Relaxed structures from a DFT study of one Cl2 molecule in porous organosilicate glass (SiCOH) with two methyl groups to three Si (modelled as Si27C18O45H54)

They can include metastable forms, forms that only their symmetry keeps from distorting, and reference structures, such as a clean host or a free molecule. Many lattices were held, and may come from another functional. Learned potentials proposed many of the starting structures, and made any amorphous part.

A cell of the film with one added Cl2 (18 C, 2 Cl, 54 H, 45 O and 27 Si atoms), relaxed in r2SCAN+rVV10:
146
Lattice="13.3844 -0.1208 0.0651 -0.1024 13.5384 -0.6705 0.1121 -0.6492 11.4552" pbc="T T T"
H 11.668 6.778 -0.249
O 10.355 12.133 0.141
C 7.517 11.926 0.163
H 2.725 0.266 0.31
O 6.159 4.805 0.332
H 11.375 5.118 0.325
H 0.418 6.966 0.349
C 0.837 7.973 0.26
H 7.526 10.843 0.327
H 1.831 12.422 0.393
Si 8.508 1.998 0.465
H 0.057 8.701 0.504
Si 11.821 11.524 0.48
C 2.605 13.18 0.54
H 6.607 12.33 0.619
H 3.572 12.672 0.607
O 12.221 1.32 0.72
O 5.127 1.532 0.902
Si 9.017 12.709 0.881
H 1.636 8.055 0.998
Cl 2.915 5.25 1.22
O 12.675 12.63 1.323
O 9.088 0.787 1.356
O 7.904 3.138 1.437
O 11.706 10.186 1.37
H 1.809 10.545 1.547
Si 6.746 4.257 1.748
Si 12.739 0.723 2.126
H 8.318 6.064 2.197
H 2.847 9.284 2.216
O 0.84 1.391 2.398
Si 4.995 1.983 2.459
H 11.075 7.363 2.452
H 9.604 8.345 2.509
C 2.326 10.215 2.452
O 9.113 12.378 2.464
Si 2.303 0.713 2.649
O 5.543 3.516 2.579
Cl 3.695 6.484 2.565
C 7.469 5.624 2.73
H 3.081 10.971 2.692
O 3.415 1.895 2.846
H 6.734 6.412 2.914
Si 11.583 9.714 2.931
C 10.576 8.177 2.987
H 7.043 0.849 3.212
O 11.71 1.176 3.282
C 5.999 0.878 3.542
O 13.069 9.435 3.504
H 5.612 -0.147 3.556
H 7.831 5.259 3.696
O 10.881 10.909 3.783
Si 1.177 10.007 3.881
Si 9.724 12.044 3.933
H 10.393 7.849 4.014
O 2.221 -0.117 4.053
H 4.767 8.412 4.135
H 1.615 4.968 4.155
H 3.188 4.259 4.524
H 5.99 1.254 4.57
Si 1.113 12.999 4.584
H 4.638 10.065 4.74
H 7.913 10.563 4.684
O 1.086 11.397 4.722
Si 11.785 0.791 4.873
C 2.204 4.483 4.942
O 1.738 8.868 4.894
O 13.117 -0.116 5.043
C 4.606 9.013 5.037
C 8.384 11.48 5.054
H 7.608 12.247 5.136
O 10.499 -0.144 5.224
H 1.708 3.538 5.186
H 12.59 2.99 5.541
H 12.235 7.588 5.593
H 5.449 8.827 5.71
H 3.592 2.414 5.754
C 11.85 2.283 5.932
Si 3.014 8.555 5.85
H 10.89 2.804 5.992
H 4.233 12.008 5.962
O 3.039 6.966 6.14
H 8.774 11.283 6.058
H 4.607 1.085 6.306
Si 2.259 5.567 6.42
H 5.655 12.93 6.491
O 1.738 0.063 6.644
C 3.933 1.878 6.642
C 12.302 7.957 6.62
H 12.923 8.858 6.606
C 4.943 12.153 6.783
H 12.16 2.021 6.948
O 0.726 5.876 6.858
H 5.503 11.221 6.911
H 11.296 8.229 6.953
H 11.773 11.932 7.131
O 2.843 9.372 7.241
H 4.497 2.575 7.268
H 9.755 0.754 7.358
Si 2.542 1.115 7.571
O 3.062 4.848 7.65
Si 13.013 6.66 7.708
H 11.209 10.375 7.763
C 11.541 11.377 8.047
H 8.362 1.533 8.138
O 1.465 2.218 8.101
H 7.324 3.856 8.169
O 11.797 5.681 8.204
C 9.273 0.954 8.319
O 0.853 10.697 8.341
Si 4.085 12.597 8.355
Si 2.335 10.093 8.59
H 10.711 11.882 8.552
H 8.967 -0.004 8.752
O 3.109 0.263 8.838
O 10.728 3.341 8.911
O 0.359 7.428 8.949
O 3.359 11.284 8.976
C 7.447 4.188 9.204
Si 3.253 5.018 9.249
H 7.623 5.269 9.183
Si 13.003 11.3 9.157
O 13.282 3.893 9.348
Si 11.778 4.516 9.335
Si 10.391 1.849 9.467
Si 1.123 2.995 9.48
O 0.096 12.914 9.549
O 11.806 1.054 9.622
H 8.346 3.722 9.611
O 4.787 4.816 9.679
O 2.744 6.475 9.691
O 2.273 9.036 9.814
O 2.401 3.841 9.989
Si 1.583 7.57 10.014
O 5.292 -0.407 10.09
O 5.468 2.273 10.097
Si 5.959 3.838 10.219
O 12.665 10.495 10.546
H 7.56 11.458 10.541
O 0.756 1.911 10.618
Si 12.963 0.684 10.687
Si 5.837 0.887 10.865
O 7.452 0.765 10.951
O 9.749 1.993 10.963
C 11.277 5.185 10.978
H 10.197 5.37 10.977

A cell of the film with one added Cl2 (18 C, 2 Cl, 54 H, 45 O and 27 Si atoms), relaxed in r2SCAN+rVV10:
146
Lattice="13.3844 -0.1208 0.0651 -0.1024 13.5384 -0.6705 0.1121 -0.6492 11.4552" pbc="T T T"
H 11.671 6.782 -0.242
C 7.529 11.915 0.136
O 10.361 12.121 0.139
H 2.711 0.269 0.303
O 6.166 4.785 0.325
H 11.384 5.123 0.335
C 0.838 7.984 0.265
H 7.533 10.833 0.303
H 0.421 6.976 0.36
H 1.824 12.423 0.389
Si 8.51 1.991 0.468
H 0.055 8.711 0.502
Si 11.829 11.52 0.483
C 2.596 13.184 0.534
H 6.611 12.321 0.574
H 3.563 12.68 0.6
O 12.212 1.321 0.721
O 5.117 1.544 0.882
Si 9.02 12.698 0.873
H 1.634 8.074 1.005
Cl 2.907 5.279 1.227
O 12.675 12.633 1.325
O 9.094 0.776 1.351
O 7.907 3.125 1.447
O 11.718 10.184 1.374
H 1.812 10.56 1.552
Si 6.747 4.246 1.747
Si 12.733 0.725 2.127
H 8.312 6.061 2.192
H 2.852 9.296 2.215
O 0.832 1.398 2.397
Si 4.988 1.98 2.444
H 11.107 7.353 2.455
H 9.629 8.324 2.503
C 2.332 10.228 2.454
O 9.108 12.365 2.456
Si 2.295 0.719 2.643
O 5.543 3.509 2.578
Cl 3.683 6.499 2.588
C 7.463 5.621 2.724
H 3.088 10.982 2.694
O 3.409 1.899 2.834
H 6.724 6.406 2.903
Si 11.592 9.71 2.935
C 10.599 8.164 2.986
H 7.028 0.825 3.199
O 11.704 1.175 3.285
H 5.588 -0.166 3.515
C 5.981 0.857 3.518
O 13.078 9.447 3.516
H 7.824 5.261 3.693
O 10.873 10.898 3.783
Si 1.188 10.016 3.887
Si 9.716 12.034 3.927
O 2.216 -0.11 4.049
H 10.413 7.835 4.013
H 4.78 8.397 4.149
H 1.606 4.965 4.166
H 3.182 4.261 4.529
H 5.964 1.218 4.551
Si 1.114 13.006 4.584
H 7.902 10.556 4.678
O 1.104 11.404 4.733
H 4.664 10.051 4.755
Si 11.778 0.781 4.874
O 1.752 8.873 4.893
O 13.111 -0.127 5.042
C 2.199 4.482 4.95
C 8.372 11.475 5.046
C 4.621 9 5.051
H 7.596 12.242 5.122
O 10.492 -0.155 5.219
H 1.706 3.534 5.195
H 12.583 2.978 5.548
H 12.238 7.587 5.598
H 5.459 8.804 5.727
H 3.601 2.439 5.773
C 11.845 2.269 5.939
Si 3.021 8.553 5.856
H 10.884 2.788 6.004
H 4.215 12.011 5.953
O 3.035 6.964 6.148
H 8.758 11.283 6.052
H 4.608 1.096 6.308
Si 2.255 5.566 6.429
H 5.644 12.927 6.473
O 1.735 0.087 6.638
C 12.306 7.96 6.624
H 12.929 8.858 6.607
C 3.939 1.89 6.653
C 4.931 12.152 6.77
O 0.722 5.876 6.866
H 5.488 11.218 6.892
H 12.158 2.003 6.954
H 11.3 8.236 6.955
H 11.765 11.928 7.141
O 2.845 9.371 7.245
H 4.509 2.574 7.288
H 9.757 0.762 7.358
Si 2.544 1.125 7.574
O 3.057 4.847 7.661
Si 13.012 6.663 7.716
H 11.209 10.369 7.774
H 8.362 1.539 8.134
O 1.469 2.227 8.112
C 11.538 11.372 8.058
H 7.328 3.888 8.155
O 11.795 5.689 8.215
C 9.272 0.961 8.318
O 0.858 10.704 8.342
Si 4.086 12.598 8.348
Si 2.338 10.096 8.593
H 10.709 11.874 8.566
H 8.966 0.002 8.749
O 3.108 0.263 8.837
O 10.724 3.349 8.919
O 0.362 7.432 8.955
O 3.365 11.285 8.976
C 7.448 4.21 9.195
H 7.612 5.293 9.186
Si 13.005 11.3 9.161
Si 11.776 4.521 9.343
Si 3.251 5.021 9.259
O 13.278 3.895 9.354
Si 10.388 1.854 9.469
Si 1.121 3 9.491
O 11.804 1.059 9.623
H 8.352 3.748 9.595
O 0.091 12.917 9.551
O 4.785 4.813 9.685
O 2.747 6.48 9.698
O 2.275 9.042 9.819
O 2.396 3.849 10.005
Si 1.586 7.575 10.02
O 5.301 -0.408 10.075
O 5.483 2.271 10.07
Si 5.965 3.837 10.209
H 7.593 11.445 10.513
O 0.752 1.913 10.626
O 12.678 10.492 10.551
Si 12.957 0.687 10.69
Si 5.841 0.888 10.85
O 7.454 0.76 10.953
O 9.747 1.995 10.966
C 11.281 5.189 10.988
H 10.201 5.373 10.994

A cell of the film (18 C, 54 H, 45 O and 27 Si atoms), relaxed in r2SCAN+rVV10:
144
Lattice="13.3844 -0.1208 0.0651 -0.1024 13.5384 -0.6705 0.1121 -0.6492 11.4552" pbc="T T T"
C 0.886 7.928 0.201
C 7.512 11.933 0.166
O 10.341 12.116 0.186
O 6.128 4.762 0.325
H 11.292 5.26 0.319
H 0.473 6.916 0.274
H 7.512 10.851 0.336
H 2.682 0.241 0.368
Si 8.493 1.995 0.526
H 0.109 8.645 0.483
Si 11.812 11.507 0.497
H 1.816 12.391 0.468
H 6.592 12.342 0.595
C 2.578 13.164 0.603
H 3.553 12.673 0.666
O 12.203 1.328 0.776
O 5.033 1.621 0.847
H 1.702 7.996 0.923
Si 9.003 12.704 0.916
O 12.67 12.613 1.334
O 9.095 0.786 1.408
O 11.724 10.16 1.376
O 7.877 3.133 1.496
H 1.807 10.469 1.534
Si 6.706 4.251 1.759
Si 12.713 0.701 2.171
H 8.21 6.127 2.175
H 2.871 9.244 2.23
Si 4.941 1.999 2.428
C 2.335 10.172 2.444
O 0.806 1.374 2.466
H 11.148 7.317 2.453
H 9.659 8.271 2.479
O 9.076 12.353 2.497
O 5.496 3.526 2.593
Si 2.275 0.708 2.704
C 7.386 5.656 2.718
H 3.08 10.945 2.659
O 3.375 1.905 2.86
H 6.619 6.415 2.9
Si 11.595 9.682 2.935
C 10.623 8.123 2.977
H 7.002 0.835 3.13
O 11.676 1.117 3.336
H 5.571 -0.177 3.424
C 5.956 0.849 3.454
O 13.082 9.439 3.525
H 7.769 5.319 3.686
O 10.851 10.856 3.78
Si 1.203 9.976 3.89
H 1.992 5.36 4.034
H 10.426 7.794 4.001
Si 9.693 11.987 3.956
O 2.219 -0.097 4.126
H 4.76 8.318 4.177
H 5.942 1.18 4.497
H 3.461 4.509 4.524
Si 1.102 12.959 4.628
H 4.672 10.015 4.671
H 7.885 10.489 4.679
H 1.871 3.787 4.814
C 2.429 4.728 4.815
O 1.16 11.356 4.752
Si 11.77 0.7 4.918
O 1.768 8.818 4.883
O 13.084 -0.246 5.039
C 4.627 8.985 5.035
C 8.358 11.396 5.07
H 7.583 12.16 5.178
O 10.471 -0.215 5.273
H 12.259 7.572 5.542
H 12.678 2.841 5.648
H 5.473 8.83 5.713
H 3.427 2.47 5.753
Si 3.036 8.6 5.883
C 11.893 2.167 6.008
H 4.154 11.982 5.981
H 4.413 1.061 6.133
H 10.96 2.736 6.057
H 8.755 11.173 6.066
O 3.049 7.053 6.343
Si 2.311 5.607 6.421
H 5.564 12.957 6.448
C 3.817 1.866 6.575
C 12.331 7.924 6.575
H 12.953 8.824 6.573
O 1.64 0.044 6.71
O 0.74 5.816 6.789
C 4.886 12.163 6.776
H 11.327 8.194 6.916
H 5.475 11.25 6.902
H 12.167 1.869 7.025
H 4.473 2.496 7.183
O 2.85 9.534 7.193
H 11.751 12.006 7.168
H 9.718 0.785 7.41
Si 2.477 1.119 7.587
O 3.062 4.799 7.628
Si 13.039 6.613 7.649
H 11.23 10.406 7.726
O 1.416 2.222 8.145
C 11.524 11.406 8.057
H 8.333 1.564 8.202
H 7.425 3.963 8.191
O 11.817 5.648 8.152
C 9.243 0.98 8.375
O 0.831 10.729 8.361
Si 4.066 12.623 8.364
Si 2.323 10.146 8.586
H 10.671 11.863 8.569
H 8.936 0.021 8.803
O 3.104 0.302 8.85
O 0.397 7.383 8.884
O 10.717 3.355 8.964
O 3.329 11.334 9.025
C 7.494 4.279 9.237
Si 3.265 4.99 9.227
H 7.613 5.368 9.243
Si 12.977 11.323 9.178
Si 11.772 4.54 9.341
O 13.271 3.915 9.416
Si 10.368 1.868 9.523
Si 1.11 3.009 9.528
O 2.79 6.467 9.645
O 0.069 12.928 9.596
O 11.777 1.066 9.684
H 8.402 3.85 9.664
O 4.8 4.79 9.65
O 2.283 9.025 9.752
O 5.555 2.267 10.011
O 2.403 3.85 10
Si 1.615 7.549 9.951
O 5.302 -0.397 10.076
Si 5.991 3.84 10.193
O 12.635 10.491 10.55
H 7.585 11.46 10.542
Si 12.942 0.701 10.741
O 0.737 1.925 10.668
Si 5.835 0.902 10.849
C 11.249 5.301 10.936
H 10.179 5.532 10.893
O 7.437 0.735 11.033
O 9.716 2.012 11.016
H 11.785 6.231 11.142
